Relaxed structures: Pm-3m TiIr3(110) on P42/mnm SnO2(110)

3 cells of TiIr3(110) on 3 of SnO2(110), with [1-11] along [1-10]; the film is strained by +2.2% and +1.0% in the plane and −0.7% along its normal. The learned potential PET-MAD placed the film on the substrate, for up to three pairs of terminations. DFT then relaxed up to 6 Å on each side of the interface, with the rest of the substrate held and the rest of the film rigid, and the same atoms of each slab alone.

The strained slab of Pm-3m TiIr3(110) alone (45 Ir and 15 Ti atoms), relaxed in r2SCAN+rVV10:
60
Lattice="0 6.7203 0 -9.6145 0 0 0 0 25.6" pbc="T T F"
Ti -5.211 0.786 6.902
Ir -0.405 0.785 6.902
Ti -8.416 3.026 6.902
Ir -3.609 3.025 6.902
Ir -6.814 5.265 6.902
Ti -2.006 5.266 6.902
Ir -7.61 0.788 8.001
Ir -2.814 0.782 8.001
Ir -6.019 3.022 8.001
Ir -1.2 3.029 8.001
Ir -9.224 5.262 8.001
Ir -4.405 5.269 8.001
Ir -5.212 0.785 9.39
Ti -0.406 0.786 9.446
Ir -8.417 3.025 9.39
Ti -3.611 3.026 9.446
Ti -6.816 5.266 9.446
Ir -2.007 5.265 9.39
Ir -7.614 0.784 10.757
Ir -2.811 0.786 10.757
Ir -6.016 3.026 10.757
Ir -1.204 3.025 10.757
Ir -9.221 5.266 10.757
Ir -4.409 5.265 10.757
Ti -5.212 0.785 12.1
Ir -0.406 0.785 12.1
Ti -8.417 3.025 12.1
Ir -3.611 3.026 12.1
Ir -6.816 5.266 12.1
Ti -2.007 5.265 12.1
Ir -7.616 0.786 13.448
Ir -2.807 0.785 13.45
Ir -6.012 3.026 13.45
Ir -1.207 3.026 13.448
Ir -9.217 5.266 13.45
Ir -4.411 5.266 13.448
Ir -5.212 0.784 14.785
Ti -0.406 0.787 14.809
Ir -8.417 3.024 14.785
Ti -3.611 3.027 14.809
Ti -6.816 5.267 14.809
Ir -2.007 5.264 14.785
Ir -7.608 0.79 16.137
Ir -2.814 0.78 16.138
Ir -6.019 3.021 16.138
Ir -1.198 3.03 16.137
Ir -9.224 5.261 16.138
Ir -4.403 5.27 16.137
Ti -5.208 0.791 17.5
Ir -0.401 0.787 17.512
Ti -8.413 3.031 17.5
Ir -3.606 3.027 17.512
Ir -6.811 5.267 17.512
Ti -2.003 5.271 17.5
Ir -2.829 0.745 18.721
Ir -7.588 0.826 18.719
Ir -6.034 2.985 18.721
Ir -1.178 3.066 18.719
Ir -9.239 5.225 18.721
Ir -4.383 5.306 18.719

The interface (45 Ir, 72 O, 36 Sn and 15 Ti atoms), relaxed in r2SCAN+rVV10:
168
Lattice="0 6.7203 0 -9.6145 0 0 0 0 46.08" pbc="T T F"
O -6.411 0 6.625
O -3.206 0 6.625
O -0.001 0 6.625
O -8.012 2.111 7.798
O -4.807 2.111 7.798
O -1.602 2.111 7.798
O -8.013 4.6 7.795
O -4.808 4.6 7.795
O -1.603 4.6 7.795
Sn -8.012 6.716 7.79
Sn -4.808 6.716 7.79
Sn -1.603 6.716 7.79
Sn -6.411 3.356 8.061
Sn -3.206 3.356 8.061
Sn -0.001 3.356 8.061
O -9.613 6.716 9.238
O -6.408 6.716 9.238
O -3.203 6.716 9.238
O -6.41 3.359 10.054
O -3.205 3.359 10.054
O -0.001 3.359 10.054
O -8.012 1.313 11.331
O -4.807 1.313 11.331
O -1.602 1.313 11.331
O -8.012 5.403 11.332
O -4.807 5.403 11.332
O -1.603 5.403 11.332
Sn -6.41 6.718 11.284
Sn -3.205 6.718 11.284
Sn 0 6.718 11.284
Sn -8.012 3.358 11.373
Sn -4.808 3.358 11.373
Sn -1.603 3.358 11.373
O -6.41 3.36 12.63
O -3.205 3.36 12.63
O 0 3.36 12.63
O -6.41 0 13.378
O -3.205 0 13.378
O 0 0 13.378
Sn -8.012 0 14.684
Sn -4.807 0 14.684
Sn -1.602 0 14.684
O -8.012 2.054 14.684
O -4.807 2.054 14.684
O -1.602 2.054 14.684
Sn -6.41 3.36 14.684
Sn -3.205 3.36 14.684
Sn 0 3.36 14.684
O -8.012 4.666 14.684
O -4.807 4.666 14.684
O -1.602 4.666 14.684
O -6.41 0 15.99
O -3.205 0 15.99
O 0 0 15.99
O -6.41 3.36 16.738
O -3.205 3.36 16.738
O 0 3.36 16.738
Sn -6.41 0 18.044
Sn -3.205 0 18.044
Sn 0 0 18.044
O -8.012 1.306 18.044
O -4.807 1.306 18.044
O -1.602 1.306 18.044
Sn -8.012 3.36 18.044
Sn -4.807 3.36 18.044
Sn -1.602 3.36 18.044
O -8.012 5.414 18.044
O -4.807 5.414 18.044
O -1.602 5.414 18.044
O -6.41 3.36 19.351
O -3.205 3.36 19.351
O 0 3.36 19.351
O -6.41 0 20.098
O -3.205 0 20.098
O 0 0 20.098
Sn -8.03 0.003 21.412
O -8.01 2.059 21.39
O -4.807 2.056 21.405
O -1.605 2.056 21.402
Sn -9.613 3.359 21.366
Sn -6.41 3.361 21.379
Sn -3.207 3.363 21.366
O -8.012 4.666 21.404
O -4.809 4.663 21.39
O -1.6 4.666 21.401
Sn -4.789 6.719 21.412
Sn -1.603 0.001 21.475
O -6.41 0.002 22.678
O -9.608 0.017 22.79
O -3.211 6.706 22.79
O -9.611 3.362 23.393
O -6.41 3.364 23.429
O -3.209 3.366 23.393
Sn -1.602 3.364 24.638
Sn -6.41 0.004 24.698
O -4.857 1.298 24.73
O -7.936 1.38 24.71
Sn -4.794 3.31 24.672
Sn -8.026 3.418 24.672
O -4.884 5.348 24.712
O -7.963 5.431 24.729
O -1.627 1.334 24.834
O -1.578 5.394 24.839
Sn -9.602 0.054 24.95
Sn -3.217 6.675 24.951
O -3.198 3.338 25.988
O -0.008 3.393 25.99
O -6.41 3.367 26.106
Ir -7.235 2.057 27.53
Ir -2.485 2.2 27.542
Ir -0.719 4.543 27.539
Ir -5.585 4.686 27.528
Ir -8.808 0.08 27.555
Ir -4.01 6.665 27.555
Ir -1.602 0.012 28.745
Ir -4.811 2.241 28.846
Ti -0.034 2.251 28.783
Ir -8.008 4.504 28.845
Ti -3.17 4.496 28.783
Ti -6.408 0.011 28.879
Ir -7.206 2.268 30.124
Ir -2.39 2.26 30.14
Ir -5.612 4.479 30.123
Ir -0.814 4.485 30.139
Ir -8.812 0.005 30.194
Ir -4.006 0.02 30.194
Ir -6.409 0.013 31.513
Ti -1.601 0.013 31.475
Ti -4.81 2.257 31.498
Ir -0.014 2.252 31.489
Ti -8.008 4.489 31.497
Ir -3.189 4.494 31.489
Ir -8.812 0.013 32.844
Ir -4.006 0.013 32.843
Ir -7.211 2.253 32.843
Ir -2.402 2.253 32.844
Ir -5.607 4.493 32.844
Ir -0.801 4.493 32.843
Ti -6.409 0.012 34.192
Ir -1.604 0.012 34.192
Ir -4.809 2.253 34.192
Ti 0 2.252 34.192
Ir -8.013 4.493 34.192
Ti -3.204 4.492 34.192
Ir -8.811 0.013 35.547
Ir -4.002 0.012 35.547
Ir -7.207 2.252 35.547
Ir -2.402 2.253 35.547
Ir -5.606 4.493 35.547
Ir -0.797 4.492 35.547
Ir -6.409 0.013 36.882
Ti -1.605 0.013 36.858
Ir -9.613 2.253 36.882
Ti -4.81 2.254 36.858
Ti -8.014 4.494 36.858
Ir -3.204 4.493 36.882
Ir -8.807 0.015 38.294
Ir -4.004 0.01 38.293
Ir -7.209 2.25 38.293
Ir -2.398 2.255 38.294
Ir -5.603 4.495 38.294
Ir -0.799 4.49 38.293
Ti -6.405 0.013 39.379
Ir -1.599 0.011 39.413
Ti -9.61 2.253 39.379
Ir -4.803 2.251 39.413
Ir -8.008 4.491 39.413
Ti -3.2 4.494 39.379

The strained slab of Pm-3m TiIr3(110) alone (45 Ir and 15 Ti atoms), relaxed in r2SCAN+rVV10:
60
Lattice="0 6.7203 0 -9.6145 0 0 0 0 25.6" pbc="T T F"
Ir -8.778 0.073 6.896
Ir -7.243 2.204 6.895
Ir -2.369 2.313 6.895
Ir -0.833 4.444 6.895
Ir -5.574 4.553 6.896
Ir -4.038 6.685 6.895
Ti -6.41 0.019 8.114
Ir -1.601 0.018 8.091
Ir -4.806 2.258 8.091
Ti 0 2.259 8.114
Ir -8.011 4.498 8.091
Ti -3.205 4.499 8.114
Ir -8.81 0.017 9.464
Ir -4.006 0.02 9.464
Ir -7.211 2.26 9.464
Ir -2.4 2.257 9.464
Ir -5.605 4.497 9.464
Ir -0.801 4.5 9.464
Ir -6.408 0.019 10.815
Ti -1.602 0.019 10.813
Ir -9.613 2.259 10.815
Ti -4.807 2.259 10.813
Ti -8.011 4.499 10.813
Ir -3.203 4.499 10.815
Ir -8.811 0.018 12.152
Ir -4.006 0.019 12.151
Ir -7.211 2.259 12.151
Ir -2.401 2.259 12.152
Ir -5.606 4.498 12.152
Ir -0.801 4.499 12.151
Ti -6.409 0.018 13.5
Ir -1.603 0.018 13.5
Ir -4.808 2.258 13.5
Ti 0.001 2.258 13.5
Ir -8.013 4.498 13.5
Ti -3.204 4.498 13.5
Ir -8.811 0.019 14.855
Ir -4.002 0.018 14.855
Ir -7.207 2.258 14.855
Ir -2.401 2.259 14.855
Ir -5.606 4.499 14.855
Ir -0.797 4.498 14.855
Ir -6.408 0.019 16.19
Ti -1.605 0.019 16.166
Ir -9.613 2.259 16.19
Ti -4.809 2.259 16.166
Ti -8.014 4.5 16.166
Ir -3.203 4.499 16.19
Ir -8.807 0.021 17.602
Ir -4.004 0.016 17.601
Ir -7.209 2.256 17.601
Ir -2.397 2.261 17.602
Ir -5.602 4.501 17.602
Ir -0.799 4.496 17.601
Ti -6.404 0.019 18.688
Ir -1.598 0.016 18.721
Ti -9.609 2.259 18.688
Ir -4.803 2.256 18.721
Ir -8.008 4.497 18.721
Ti -3.2 4.499 18.688
